Relaxed structures: amorphous SiO2/HfO2 with an oxide layer of 50% Eu and 50% Ho

Each slab has the added oxide between SiO2 below and HfO2 above. Learned potentials melted, quenched and relaxed it. DFT then relaxed only its middle, for up to 12 steps.

A slab (Eu4Hf24Ho4O108Si24), relaxed in r2SCAN:
164
Lattice="10.5 0 0 0 10.5 0 0 0 29" pbc="T T F"
O 6.786 10.088 5.142
O 9.535 0.22 5.348
O 4.285 0.281 5.336
O 1.712 0.873 5.271
O 4.627 8.132 5.402
O 4.343 5.45 5.649
O 7.779 2.079 5.702
O 3.583 2.873 5.694
O 2.183 6.984 5.717
Si 5.308 9.598 5.753
Si 8.001 0.454 5.88
Si 3.167 1.306 5.903
O 9.868 6.897 6.027
Si 0.483 0.132 6.082
Si 3.774 6.914 6.113
O 8.024 4.979 6.293
O 0.832 9.074 6.356
Si 4.42 4.039 6.477
Si 0.841 7.464 6.505
Si 7.532 3.424 6.626
O 5.934 3.531 6.684
Si 8.569 6.41 6.916
O 7.524 7.674 7.158
O 5.565 9.463 7.35
O 7.997 10.326 7.41
O 0.487 0.898 7.529
O 3.092 1.121 7.508
O 3.866 6.94 7.758
Si 7.041 9.083 7.912
O 8.294 2.97 7.977
O 3.903 4.361 7.991
O 1.005 6.893 8.029
O 9.058 6.115 8.426
Si 1.804 0.98 8.474
Si 3.947 5.738 8.864
Si 10.347 6.801 9.174
O 1.699 2.384 9.298
Si 7.849 2.692 9.525
O 7.024 9.076 9.508
O 10.128 8.375 9.628
O 1.671 10.196 9.553
O 5.334 5.88 9.686
O 7.31 1.202 9.923
O 6.664 3.695 9.857
O 2.747 5.974 9.851
O 9.831 0.538 10.089
Si 0.258 9.712 10.263
O 9.148 2.983 10.524
O 0.283 5.971 10.494
Si 6.875 10.28 10.585
Si 6.225 5.006 10.715
Si 2.14 2.645 10.835
O 3.564 1.946 11.024
Si 1.802 5.719 11.114
O 5.348 10.42 11.076
Si 9.916 1.74 11.194
O 7.494 5.729 11.349
O 2.029 4.132 11.394
O 0.963 1.871 11.695
O 7.795 9.746 11.842
O 5.22 4.428 11.89
Si 4.396 0.894 11.96
O 0.071 9.558 11.951
O 2.149 6.694 12.313
O 9.23 1.247 12.589
Si 9.124 10.104 12.676
O 3.343 0.047 12.803
O 5.39 1.859 12.831
Si 5.556 3.461 13.146
Ho 8.52 5.34 13.123
O 7.141 3.672 13.539
O 0.289 5.099 13.611
Eu 1.55 0.223 13.937
O 9.203 9.742 14.228
O 7.367 6.638 14.305
O 4.647 3.811 14.431
Ho 2.086 6.644 14.382
O 1.277 2.517 14.543
Si 0.509 3.955 14.757
O 4.115 7.098 15.03
O 1.769 8.688 15.064
O 9.512 3.761 15.328
O 3.109 0.693 15.506
Hf 5.919 6.5 15.555
Eu 7.549 2.998 15.679
Eu 3.271 2.822 15.844
O 1.597 4.699 15.807
Eu 3.676 9.21 16.127
Ho 8.011 9.661 16.056
O 6.893 0.936 16.273
O 6.313 8.33 16.33
O 6.406 4.746 16.369
O 4.97 2.84 17.853
O 5.021 6.474 17.937
O 10.223 9.95 17.89
O 2.314 2.71 17.968
O 10.25 2.7 17.985
O 10.228 6.646 17.954
O 2.317 6.704 17.992
O 2.304 9.843 18.036
O 4.992 9.911 18.02
O 7.501 2.954 18.091
Ho 0.951 4.736 18.067
O 7.483 6.462 18.198
O 7.543 9.812 18.185
Hf 6.233 1.165 18.322
Hf 6.256 4.707 18.392
Hf 0.948 8.196 18.445
Hf 0.916 1.136 18.457
Hf 6.22 8.134 18.492
Hf 3.624 2.92 19.535
Hf 3.584 6.417 19.53
Hf 8.926 2.934 19.57
Hf 8.935 6.432 19.577
Hf 3.641 9.936 19.617
O 4.737 4.653 19.715
O 9.955 4.679 19.668
Hf 8.914 9.919 19.653
O 4.758 1.191 19.785
O 10.056 1.123 19.917
O 2.272 4.688 19.93
O 4.726 8.165 19.85
O 10.047 8.231 19.899
O 2.234 1.143 20.029
O 7.501 1.165 19.977
O 7.495 4.652 20.05
O 2.216 8.204 20.067
O 7.517 8.193 20.092
O 3.423 2.934 21.7
O 8.674 2.93 21.696
O 3.423 6.432 21.699
O 8.672 6.428 21.697
O 3.423 9.931 21.699
O 8.672 9.928 21.697
O 0.894 2.93 21.895
O 6.145 2.929 21.894
O 0.895 6.431 21.894
O 6.144 6.429 21.892
O 0.895 9.931 21.895
O 6.144 9.929 21.892
Hf 2.007 1.181 22.183
Hf 7.257 1.179 22.179
Hf 2.008 4.683 22.183
Hf 7.258 4.679 22.179
Hf 2.009 8.181 22.182
Hf 7.257 8.18 22.18
Hf 4.672 2.929 23.284
Hf 9.92 2.929 23.283
Hf 4.671 6.429 23.283
Hf 9.92 6.429 23.282
Hf 4.671 9.929 23.284
Hf 9.921 9.928 23.284
O 0.566 1.179 23.707
O 3.374 1.183 23.657
O 5.816 1.179 23.705
O 8.623 1.182 23.654
O 0.564 4.68 23.705
O 3.374 4.686 23.659
O 5.816 4.678 23.705
O 8.624 4.681 23.655
O 0.566 8.18 23.707
O 3.374 8.182 23.658
O 5.817 8.179 23.703
O 8.623 8.18 23.655

A slab (Eu4Hf24Ho4O108Si24), relaxed in r2SCAN:
164
Lattice="10.5 0 0 0 10.5 0 0 0 29" pbc="T T F"
O 10.209 9.089 5.345
O 7.659 10.104 5.336
O 9.969 1.146 5.433
O 5.078 9.391 5.41
O 5.818 1.536 5.45
O 4.571 6.675 5.527
O 2.568 8.235 5.546
O 1.618 2.688 5.696
Si 6.171 0 5.911
O 4.926 4.071 5.897
O 2.42 5.132 5.937
Si 9.177 10.267 5.866
Si 4.148 8.184 6
O 7.561 3.459 6.085
Si 1.2 8.951 6.06
O 1.77 10.483 6.072
Si 0.911 1.338 6.202
Si 6.017 2.934 6.29
Si 4.015 5.354 6.315
Si 1.333 4.062 6.53
O 10.188 4.301 6.537
Si 8.727 3.839 7.174
O 0.701 8.116 7.364
O 6.209 0.022 7.542
O 9.097 10.41 7.506
O 4.386 8.223 7.622
O 0.667 1.459 7.801
O 5.759 2.565 7.86
O 4.184 5.686 7.923
O 8.077 5.046 8.036
O 8.884 2.545 8.148
O 1.819 3.884 8.052
Si 9.695 1.157 8.392
Si 5.887 1.155 8.651
Si 4.749 7.035 8.683
O 6.361 6.863 8.893
Si 0.97 7.788 8.898
O 1.726 6.361 9.114
O 4.414 0.315 9.191
Si 7.173 5.483 9.316
O 2.05 9.038 9.323
Si 1.742 4.742 9.43
O 10.077 7.929 9.71
O 5.949 4.47 9.76
Si 3.572 9.514 9.817
O 6.895 1.22 9.853
O 4.311 8.017 9.947
O 9.918 0.698 9.96
O 3.093 4.143 10.135
O 0.366 4.566 10.295
O 8.282 5.57 10.504
Si 4.608 4.362 10.684
Si 9.673 5.16 11.292
O 4.425 5.826 11.317
Si 9.791 8.103 11.315
O 3.458 10.022 11.398
Si 0.002 0.412 11.486
Ho 7.268 0.269 11.638
O 4.903 3.284 11.83
O 0.32 9.309 11.767
O 10.183 6.63 11.923
O 8.352 8.617 11.863
O 1.276 1.257 12.003
O 9.239 0.803 12.442
O 9.423 4.122 12.459
O 5.763 9.414 12.588
Si 4.148 9.348 12.693
Si 4.476 6.472 12.764
O 3.614 7.815 12.755
O 6.734 1.789 13.011
Si 5.479 2.736 13.239
O 6.039 6.578 13.211
Hf 2.229 1.383 13.742
Eu 9.564 2.529 13.923
O 4.151 2.131 14.001
O 3.865 5.558 13.984
Eu 7.341 8.387 13.957
O 3.627 9.998 14.096
O 1.287 3.102 14.182
O 5.916 3.807 14.411
O 1.02 0.341 14.814
Ho 1.853 5.209 14.87
Hf 5.781 5.757 15.115
O 6.554 10.264 15.146
O 10.346 6.411 15.152
O 7.692 6.478 15.165
Eu 0.588 8.746 15.31
O 8.859 4.179 15.381
O 5.298 7.659 15.521
O 8.927 9.198 15.685
Si 9.017 5.759 15.76
O 2.249 7.234 15.888
Hf 4.887 9.561 15.934
O 8.688 1.818 16.098
Ho 4.721 2.745 16.153
O 2.97 4.068 16.251
O 3.888 0.764 16.462
Hf 7.932 0.067 16.708
O 6.17 4.668 16.849
Hf 7.965 3.454 17.099
O 8.796 5.546 17.39
O 6.525 1.979 17.451
O 6.302 9.583 17.512
O 1.001 9.005 17.567
O 0.985 5.552 17.716
O 1.328 2.164 17.871
Hf 2.327 7.291 17.854
O 3.812 8.728 17.891
Ho 2.495 0.269 18.015
Hf 2.37 4.003 18.159
O 4.105 3.066 18.434
O 9.299 0.221 18.478
O 3.458 5.768 18.524
O 9.175 3.455 18.72
Eu 5.576 5.516 19.001
Hf 10.065 5.527 19.103
Hf 10.412 1.922 19.229
O 9.267 7.347 19.238
Hf 5.373 9.25 19.249
Hf 5.545 1.94 19.302
Hf 10.306 8.991 19.274
O 4.13 0.425 19.358
O 6.536 3.684 19.745
O 1.304 7.472 19.678
O 6.236 7.473 19.7
O 1.071 0.255 19.771
O 6.628 0.287 19.802
O 1.043 3.863 19.76
O 5.235 2.075 21.368
O 10.485 2.073 21.364
O 5.239 5.573 21.367
O 10.49 5.576 21.366
O 5.238 9.076 21.368
O 10.488 9.077 21.366
O 2.513 2.075 21.566
O 7.764 2.074 21.563
O 2.517 5.573 21.564
O 7.766 5.574 21.561
O 2.516 9.075 21.564
O 7.765 9.074 21.57
Hf 1.403 0.323 21.849
Hf 6.653 0.324 21.853
Hf 1.403 3.824 21.851
Hf 6.652 3.824 21.85
Hf 1.405 7.324 21.85
Hf 6.654 7.324 21.852
Hf 3.988 2.074 22.955
Hf 9.24 2.073 22.951
Hf 3.991 5.572 22.954
Hf 9.239 5.573 22.951
Hf 3.99 9.074 22.953
Hf 9.242 9.073 22.955
O 0.038 0.325 23.323
O 5.286 0.326 23.326
O 0.035 3.823 23.321
O 5.286 3.823 23.324
O 0.037 7.325 23.322
O 5.287 7.322 23.324
O 2.845 0.324 23.377
O 8.097 0.326 23.379
O 2.844 3.824 23.379
O 8.094 3.824 23.374
O 2.846 7.325 23.376
O 8.096 7.321 23.378

A slab (Eu4Hf24Ho4O108Si24), relaxed in r2SCAN:
164
Lattice="10.5 0 0 0 10.5 0 0 0 30" pbc="T T F"
O 7.376 3.233 5.349
O 6.539 0.26 5.757
Si 7.037 1.801 6.134
O 9.09 5.178 6.249
O 6.461 5.6 6.303
Si 7.638 4.477 6.39
O 8.537 1.467 6.662
O 10.352 9.984 6.719
O 4.227 7.091 6.763
O 6.605 8.215 6.822
O 0.634 2.072 6.942
O 5.668 2.308 6.874
O 10.481 7.232 6.977
Si 6.073 9.755 6.974
Si 5.798 6.813 7.132
O 4.453 9.65 7.111
Si 9.944 0.983 7.248
O 2.06 8.692 7.244
O 3.15 3.108 7.339
O 0.946 4.693 7.351
Si 10.15 5.696 7.375
Si 0.469 8.68 7.494
Si 3.575 8.362 7.581
Si 1.544 3.213 7.68
O 7.687 3.846 7.888
Si 4.573 2.698 8
O 6.627 10.364 8.389
O 5.784 6.479 8.739
O 9.738 0.863 8.849
O 5.279 3.87 8.915
O 9.519 5.755 8.868
O 4.537 1.378 8.956
O 0.088 8.867 9.076
O 3.736 7.984 9.17
O 1.504 2.949 9.268
Si 6.876 3.673 9.272
Si 5.978 0.838 9.521
O 6.996 2.123 9.71
Si 9.958 10.141 9.838
Si 5.027 7.308 9.955
Si 8.847 5.729 10.314
O 7.592 4.616 10.394
O 8.516 9.774 10.426
O 8.316 7.201 10.476
O 0.654 0.432 10.611
Si 1.011 2.056 10.635
O 6.114 8.364 10.613
O 5.799 0.355 11.043
O 4.431 6.392 11.143
Si 7.68 8.519 11.085
O 10.39 2.949 11.38
O 9.913 5.449 11.463
O 2.035 1.713 11.916
O 5.019 2.594 12.395
Si 5.561 1.072 12.489
Si 10.224 4.194 12.474
O 8.141 8.741 12.618
O 6.449 6.196 12.779
Si 4.878 6.486 12.753
O 2.289 9.575 12.907
Si 1.431 0.464 13.031
Eu 6.806 4.04 13.028
O 10.368 10.405 13.002
O 4.425 7.979 13.225
O 4.56 0.133 13.3
O 6.982 1.204 13.308
O 1.079 4.562 13.289
Eu 3.011 3.302 13.437
O 8.962 4.014 13.433
Si 9.323 9.292 13.602
O 4.148 5.347 13.679
Si 3.697 9.325 13.7
O 1.855 1.293 14.345
O 10.001 8.104 14.446
O 8.452 10.008 14.785
Si 7.373 0.767 14.868
O 6.226 4.121 15.062
Ho 0.549 6.261 15.106
O 3.484 9.273 15.311
O 6.143 0.02 15.552
O 8.059 1.942 15.633
O 3.288 3.451 15.577
Hf 4.716 5.002 16.029
O 2.375 5.938 16.104
O 10.473 4.532 16.183
O 0.025 10.392 16.448
Ho 2.128 0.477 16.521
Eu 8.161 3.903 16.509
Hf 9.212 8.995 16.603
Hf 5.141 9.245 16.627
O 4.804 7.039 16.737
Hf 1.818 3.997 16.88
O 7.221 8.174 16.858
O 10.27 7.32 17.058
O 4.168 0.344 17.351
O 6.271 4.979 17.375
O 1.352 2.259 17.595
O 3.776 4.491 17.882
Ho 3.102 6.541 18.212
Hf 6.586 6.781 18.196
O 8.694 9.912 18.328
O 8.582 2.836 18.386
O 8.396 5.579 18.546
O 1.498 10.224 18.531
Ho 10.124 1.168 18.57
O 1.315 5.09 18.624
O 5.164 8.935 18.643
Hf 10.18 6.306 18.889
Eu 4.78 0.953 19.443
O 4.944 6.395 19.417
O 6.055 2.737 19.588
O 2.799 7.793 19.924
O 10.252 7.971 19.868
O 3.295 2.654 19.977
Hf 4.87 4.241 19.986
O 7.104 7.724 19.953
Hf 8.397 3.892 20.06
O 10.388 2.687 20.172
Hf 1.611 3.666 20.241
Hf 1.422 9.277 20.176
Hf 8.313 9.264 20.191
Hf 4.756 8.237 20.391
O 10.03 5.163 20.595
O 6.656 10.336 20.634
O 10.133 10.403 20.632
O 6.73 4.957 20.674
O 3.07 5.108 20.706
O 3.331 10.142 20.694
O 1.424 3.874 22.278
O 4.918 3.875 22.277
O 8.421 3.88 22.272
O 1.419 9.126 22.275
O 4.927 9.127 22.273
O 8.418 9.128 22.275
O 1.42 1.151 22.475
O 4.924 1.151 22.468
O 8.421 1.156 22.459
O 1.424 6.4 22.47
O 4.921 6.402 22.466
O 8.421 6.403 22.468
Hf 3.171 0.038 22.758
Hf 6.673 0.035 22.757
Hf 10.169 0.038 22.759
Hf 3.172 5.285 22.763
Hf 6.67 5.287 22.758
Hf 10.171 5.289 22.758
Hf 1.421 2.623 23.862
Hf 4.923 2.62 23.86
Hf 8.421 2.622 23.854
Hf 1.421 7.872 23.858
Hf 4.923 7.872 23.858
Hf 8.42 7.872 23.859
O 3.171 3.913 24.236
O 6.67 3.913 24.228
O 10.169 3.915 24.229
O 3.171 9.165 24.227
O 6.67 9.164 24.233
O 10.166 9.165 24.23
O 3.173 1.473 24.286
O 6.676 1.471 24.283
O 10.166 1.474 24.285
O 3.173 6.724 24.286
O 6.67 6.721 24.285
O 10.171 6.724 24.284

A slab (Eu4Hf24Ho4O108Si24), relaxed in r2SCAN:
164
Lattice="10.5 0 0 0 10.5 0 0 0 29" pbc="T T F"
O 6.931 1.698 5.079
O 6.355 4.455 5.308
O 7.755 9.486 5.303
O 8.863 3.273 5.428
O 6.727 7.056 5.578
Si 7.271 3.165 5.723
O 9.401 7.14 5.666
Si 6.895 0.259 5.88
O 0.881 2.665 5.916
O 5.298 10.439 5.883
O 4.234 6.1 5.993
Si 8.002 7.991 5.965
Si 5.842 5.8 6.124
O 1.516 6.285 6.132
O 3.029 1.208 6.501
O 3.01 3.944 6.523
Si 10.006 3.238 6.565
Si 2.876 5.554 6.717
Si 10.464 6.344 6.672
Si 2.219 2.569 6.835
O 10.113 4.796 7.011
Si 4.367 0.51 7.086
O 7.133 3.147 7.336
O 7.339 0.576 7.439
O 8.03 8.326 7.549
O 6.109 5.636 7.711
O 9.803 2.257 7.883
O 5.075 1.674 7.989
O 4.183 9.731 8.048
O 10.271 7.116 8.096
Si 6.678 1.872 8.206
O 2.779 5.827 8.316
O 1.797 2.549 8.415
Si 8.895 7.682 8.754
O 1.793 9.147 9.008
Si 0.327 2.804 9.106
Si 6.45 5.9 9.251
Si 3.266 9.736 9.442
O 0.591 4.391 9.489
O 7.99 6.53 9.456
O 5.521 7.172 9.628
O 7.363 2.037 9.658
Si 1.921 5.392 9.679
O 9.635 8.556 9.912
Si 0.8 8.384 10.061
O 3.104 0.686 10.249
O 6.127 4.654 10.159
O 10.082 1.988 10.318
O 1.318 6.842 10.304
O 3.912 8.833 10.615
Si 8.513 2.208 10.817
O 2.782 4.833 10.899
Si 5.017 7.707 11.045
O 0.987 9.194 11.414
O 8.641 3.676 11.481
Si 3.503 1.016 11.808
O 7.977 1.114 11.909
O 6.225 8.359 11.931
O 5.076 0.597 11.966
Eu 5.13 4.481 12.084
O 4.308 6.68 12.059
O 9.832 6.099 12.239
O 3.317 2.524 12.41
Si 8.767 4.88 12.543
Ho 8.206 7.633 12.499
Si 6.476 1.188 12.707
O 7.317 5.633 12.657
Eu 1.956 6.094 12.722
O 2.619 0.115 12.859
Si 1.47 9.397 12.939
O 6.179 2.72 12.989
O 2.451 8.196 13.347
Eu 4.634 9.047 13.713
O 6.722 0.032 13.801
O 1.208 3.36 13.835
O 0.118 9.519 13.766
Si 2.826 3.083 13.943
O 3.46 4.601 13.923
O 9.302 4.399 14.022
O 8.254 7.573 14.598
Eu 8.825 10.495 14.608
Si 10.337 3.346 14.757
O 9.695 1.916 14.887
O 1.392 6.318 14.97
O 4.585 7.204 14.953
O 3.228 2.046 15.1
O 4.635 10 15.612
Ho 9.785 6.336 15.692
Hf 3.141 6.158 15.927
Ho 6.486 6.782 15.969
O 0.051 4.107 16.184
O 8.031 5.405 16.487
O 8.227 9.799 16.492
Hf 3.479 0.622 16.554
O 1.879 9.982 16.672
O 2.624 4.397 16.753
O 4.952 5.342 16.763
O 2.567 7.212 17.696
O 9.844 7.584 17.798
O 2.717 2.224 17.903
Hf 1.095 3.603 17.949
O 6.664 7.77 17.901
O 9.86 2.342 17.986
O 6.12 2.981 18.028
Ho 8.225 3.908 17.98
Hf 4.249 4.002 18.062
Hf 1.217 8.882 18.152
Hf 8.262 9.095 18.214
O 4.601 0.596 18.459
O 10.28 4.893 18.741
O 10.099 9.976 18.816
O 7.66 0.225 19.206
O 2.469 4.632 19.185
Hf 6.15 1.558 19.423
O 4.813 5.411 19.378
O 7.839 5.479 19.436
O 2.26 9.916 19.405
Hf 9.597 1.274 19.583
Hf 2.966 6.512 19.613
Hf 9.647 6.507 19.597
Hf 6.279 6.766 19.601
Hf 2.879 1.222 19.656
O 1.026 2.223 19.981
O 8.02 2.568 20.05
O 1.056 7.469 19.969
O 4.461 2.559 20.119
O 4.521 7.787 20.123
O 8.103 7.917 20.097
O 2.779 1.337 21.722
O 6.282 1.338 21.722
O 9.777 1.332 21.719
O 2.773 6.586 21.72
O 6.28 6.588 21.717
O 9.782 6.581 21.718
O 2.78 3.863 21.911
O 6.279 3.864 21.908
O 9.779 3.857 21.914
O 2.779 9.113 21.911
O 6.279 9.114 21.909
O 9.78 9.109 21.911
Hf 1.029 2.744 22.203
Hf 4.529 2.747 22.203
Hf 8.028 2.744 22.204
Hf 1.028 7.992 22.204
Hf 4.527 7.998 22.2
Hf 8.028 7.996 22.199
Hf 2.779 0.079 23.304
Hf 6.28 0.081 23.302
Hf 9.779 0.078 23.302
Hf 2.779 5.33 23.302
Hf 6.279 5.331 23.299
Hf 9.779 5.329 23.302
O 1.027 1.369 23.674
O 4.529 1.372 23.674
O 8.029 1.371 23.678
O 1.03 4.179 23.729
O 4.529 4.181 23.728
O 8.026 4.182 23.729
O 1.026 6.62 23.679
O 4.527 6.622 23.67
O 8.028 6.623 23.67
O 1.03 9.429 23.73
O 4.53 9.43 23.73
O 8.028 9.43 23.726

A slab (Eu4Hf24Ho4O108Si24), relaxed in r2SCAN:
164
Lattice="10.5 0 0 0 10.5 0 0 0 30" pbc="T T F"
O 0.493 5.216 5.45
O 2.573 7.153 5.638
O 10.473 7.84 5.893
O 10.097 2.412 6.053
Si 1.056 6.641 6.076
O 5.292 7.533 6.158
O 3.752 9.564 6.19
O 7.954 8.522 6.303
Si 0.107 3.94 6.442
O 7.368 5.939 6.518
Si 3.743 7.962 6.49
O 5.491 1.182 6.656
Si 6.806 7.455 6.773
Si 9.496 8.738 6.845
O 10.063 10.273 6.78
O 2.925 1.389 6.929
Si 4.159 0.345 7.082
O 1.523 3.655 7.146
O 8.011 1.134 7.19
Si 9.605 1.288 7.162
O 6.892 3.44 7.31
O 9.396 4.462 7.38
Si 7.82 4.749 7.543
Si 6.64 1.864 7.587
O 1.114 6.364 7.668
Si 2.595 2.684 7.82
O 3.906 3.559 8.139
O 3.295 7.754 8.055
O 6.683 7.696 8.385
O 9.544 8.254 8.406
O 5.128 5.672 8.607
O 4.412 10.347 8.618
O 10.08 1.79 8.656
Si 2.109 6.927 8.8
O 7.615 5.301 9.062
O 6.284 1.548 9.153
O 2.072 2.208 9.256
Si 4.027 4.717 9.26
Si 6.416 6.373 9.27
O 0.862 10.194 9.297
O 2.687 5.604 9.49
Si 0.761 1.305 9.644
Si 0.089 8.801 9.59
Si 5.233 0.523 9.836
O 1.277 7.752 9.87
O 6.084 9.92 10.703
O 4.435 4.282 10.76
O 6.222 6.775 10.815
O 4.248 1.214 10.932
O 0.246 1.481 11.118
O 9.859 8.876 11.052
O 8.522 6.886 12.148
Si 6.919 6.868 12.26
Si 6.115 9.822 12.313
Si 9.793 7.877 12.408
Ho 9.456 0.651 12.479
Si 3.915 1.051 12.513
Ho 4.209 4.819 12.808
O 6.519 8.352 12.897
O 4.62 10.109 12.928
O 7.234 0.276 12.997
O 2.414 1.087 13.005
O 0.472 6.988 12.973
O 4.735 2.225 13.338
O 6.391 5.741 13.256
O 3.637 6.83 13.278
O 9.393 9.083 13.432
O 2.158 4.15 13.555
O 10.159 1.986 13.862
Hf 1.507 2.377 14.29
Eu 0.796 5.559 14.646
Hf 3.214 8.049 14.647
O 1.491 9.048 14.817
Ho 7.777 9.414 14.776
O 5.272 4.092 14.924
Si 4.846 2.562 14.958
O 9.153 5.083 15.465
Eu 6.965 5.454 15.455
O 5.945 1.589 15.697
O 3.427 2.369 15.655
O 4.688 8.858 15.65
O 1.376 0.997 15.845
O 7.271 7.622 15.796
Si 0.732 10.038 15.807
O 9.571 10.17 15.783
O 0.992 3.615 15.961
O 2.568 6.638 15.968
O 7.104 10.026 16.949
Si 6.717 1.131 17.032
O 5.248 6.26 17.007
O 8.211 1.752 17.073
Eu 9.511 3.677 17.124
Hf 5.86 8.175 17.082
Ho 2.209 2.528 17.437
O 0.722 9.592 17.382
Hf 9.375 0.087 17.84
Hf 3.384 6.27 17.767
O 7.774 4.587 18.335
O 5.939 1.33 18.441
O 0.146 1.603 18.374
O 4.081 8.162 18.408
O 3.119 4.421 18.521
O 0.366 4.661 18.567
O 1.509 7.01 18.62
O 2.83 0.874 18.709
O 6.714 8.083 18.987
Eu 2.054 9.191 19.047
O 9.408 9.105 19.185
Si 0.573 5.947 19.486
O 8.531 0.947 19.713
O 9.533 6.411 20.026
Hf 6.686 1.182 20.235
Hf 8.03 4.671 20.203
O 4.216 6.261 20.174
Hf 5.125 8.054 20.295
Hf 8.266 8.067 20.329
Hf 10.387 1.731 20.38
O 4.277 2.768 20.519
O 9.468 3.37 20.497
Hf 3.327 4.511 20.536
O 4.098 9.765 20.533
Hf 3.22 1.107 20.586
O 1.692 2.714 20.838
O 1.565 5.795 20.795
O 1.395 10.381 20.823
O 6.9 3.024 20.87
O 6.976 6.464 20.896
O 6.846 9.676 20.907
O 0.059 1.135 22.484
O 5.308 1.138 22.488
O 0.06 4.636 22.48
O 5.308 4.641 22.491
O 0.057 8.135 22.481
O 5.308 8.138 22.491
O 2.588 1.134 22.688
O 7.838 1.134 22.675
O 2.589 4.633 22.685
O 7.838 4.634 22.676
O 2.588 8.136 22.686
O 7.835 8.132 22.683
Hf 1.476 2.884 22.97
Hf 6.723 2.883 22.966
Hf 1.476 6.384 22.966
Hf 6.721 6.382 22.974
Hf 1.475 9.883 22.969
Hf 6.723 9.884 22.968
Hf 4.062 1.134 24.076
Hf 9.309 1.132 24.067
Hf 4.061 4.634 24.077
Hf 9.311 4.631 24.065
Hf 4.061 8.134 24.078
Hf 9.312 8.13 24.067
O 0.107 2.887 24.441
O 5.358 2.887 24.443
O 0.107 6.381 24.438
O 0.107 9.88 24.441
O 5.36 9.887 24.447
O 2.916 2.884 24.502
O 8.165 2.882 24.489
O 2.915 6.385 24.497
O 5.358 6.385 24.452
O 8.166 6.38 24.495
O 2.917 9.885 24.501
O 8.166 9.885 24.49

A slab (Eu4Hf24Ho4O108Si24), relaxed in r2SCAN:
164
Lattice="10.5 0 0 0 10.5 0 0 0 29" pbc="T T F"
O 1.396 0.926 5.064
O 4.021 1.155 5.106
O 2.792 8.955 5.111
O 6.609 2.054 5.26
O 0.823 3.657 5.37
Si 2.76 0.124 5.524
O 9.337 1.757 5.512
O 4.731 3.863 5.634
O 4.261 6.503 5.561
Si 0.438 2.083 5.754
Si 5.057 2.26 5.792
Si 2.963 7.455 5.942
O 1.676 6.366 5.959
O 9.622 5.495 6.171
Si 7.914 2.068 6.265
Si 0.707 5.04 6.308
Si 5.08 5.308 6.359
O 6.716 5.609 6.372
Si 8.201 5.135 6.941
O 8.079 3.522 6.969
O 2.84 0.066 7.144
O 0.707 1.94 7.336
O 5.08 1.998 7.405
O 3.342 8.028 7.419
O 7.493 1.018 7.455
O 5.368 9.921 7.718
O 1.086 4.467 7.82
O 4.499 5.243 7.889
Si 3.788 9.513 7.912
Si 6.01 0.874 8.134
O 8.447 5.785 8.398
Si 0.792 3.009 8.539
O 0.608 10.046 8.998
O 8.662 8.418 9.075
O 6.266 6.773 9.325
O 1.888 2.032 9.421
Si 5.157 5.549 9.385
O 3.308 10.046 9.376
O 9.985 2.933 9.504
Si 7.936 6.922 9.463
Si 1.913 0.39 9.648
O 6.008 1.34 9.661
Si 9.705 9.517 9.722
O 5.914 4.145 9.777
O 8.925 0.419 10.019
Si 6.254 2.722 10.489
O 4.036 5.914 10.539
Si 9.213 1.936 10.566
O 7.822 2.687 10.9
O 8.362 6.603 10.946
O 2.368 7.953 10.923
O 10.321 8.777 11.084
O 1.774 0.056 11.257
Si 2.957 6.594 11.631
Si 1.379 9.03 11.631
O 5.275 2.599 11.747
O 10.081 1.679 11.908
O 1.673 5.713 12.1
Eu 9.694 6.839 12.659
O 3.764 7.009 13.004
O 1.308 8.73 13.202
Si 4.999 2.809 13.312
Si 0.097 2.136 13.366
O 1.759 2.212 13.464
O 10.174 3.677 13.533
O 8.026 5.715 13.535
Eu 5.857 6.015 13.538
O 4.25 4.217 13.561
O 4.176 1.526 13.891
O 8.905 8.619 13.917
O 6.464 2.782 14.044
Eu 1.889 4.582 14.058
O 5.89 8.11 14.319
O 10.221 1.135 14.583
Si 2.745 1.564 14.662
Ho 3.661 8.692 14.656
O 0.049 5.976 14.781
O 6.766 0.262 14.937
Ho 0.165 9.501 14.907
Ho 8.834 4.482 15.032
O 2.379 0.072 15.123
Hf 7.469 8.955 15.216
Si 6.697 1.812 15.372
O 6.281 5.412 15.645
O 2.661 2.678 15.823
O 8.113 2.478 15.917
O 1.777 8.217 15.912
O 0.098 3.38 16.23
O 2.284 5.343 16.178
O 8.957 10.223 16.353
O 5.611 2.112 16.484
Hf 0.739 6.648 16.544
O 9.478 7.793 16.508
O 4.304 8.785 16.653
Hf 9.725 1.675 16.837
O 6.707 7.83 16.942
Si 6.24 6.271 16.999
Hf 1.837 3.712 17.371
O 4.805 5.943 17.778
Ho 2.431 9.361 17.775
Eu 5.572 3.655 17.948
O 7.313 5.411 17.939
O 0.349 10.444 17.954
O 0.525 5.261 18.07
Hf 9.316 9.007 18.081
O 4.141 0.217 18.215
Hf 5.425 9.053 18.363
O 7.367 9.846 18.411
O 0.79 2.413 18.486
O 0.794 7.864 18.454
O 8.798 1.788 18.63
O 3.474 3.065 18.656
O 3.618 8.194 19.161
O 8.989 7.524 19.448
O 5.958 2.238 19.565
O 6.01 7.552 19.631
Hf 7.419 0.849 19.738
Hf 0.377 1.013 19.731
Hf 4.082 1.377 19.731
Hf 0.332 6.321 19.72
Hf 4.157 6.407 19.734
Hf 7.519 6.207 19.805
O 2.203 0.289 20.132
O 2.274 5.597 20.156
O 5.725 5.083 20.251
O 9.242 5.129 20.292
O 5.618 10.335 20.26
O 9.27 10.338 20.256
O 0.48 1.13 21.871
O 3.99 1.13 21.873
O 7.48 1.13 21.874
O 0.484 6.381 21.87
O 3.988 6.379 21.872
O 7.482 6.38 21.872
O 0.484 3.85 22.06
O 3.986 3.849 22.062
O 7.489 3.85 22.064
O 0.48 9.101 22.074
O 3.984 9.1 22.071
O 7.478 9.099 22.073
Hf 2.236 4.964 22.349
Hf 5.737 4.967 22.349
Hf 9.236 4.965 22.35
Hf 2.232 10.212 22.355
Hf 5.732 10.217 22.36
Hf 9.229 10.213 22.357
Hf 0.482 2.377 23.454
Hf 3.984 2.378 23.456
Hf 7.484 2.379 23.457
Hf 0.481 7.624 23.46
Hf 3.983 7.625 23.46
Hf 7.479 7.624 23.461
O 2.232 1.078 23.827
O 5.733 1.082 23.836
O 9.23 1.079 23.83
O 2.232 6.325 23.826
O 5.733 6.327 23.831
O 9.233 6.327 23.828
O 2.233 3.52 23.873
O 5.735 3.525 23.875
O 9.237 3.522 23.879
O 2.232 8.768 23.883
O 5.729 8.771 23.889
O 9.228 8.768 23.884
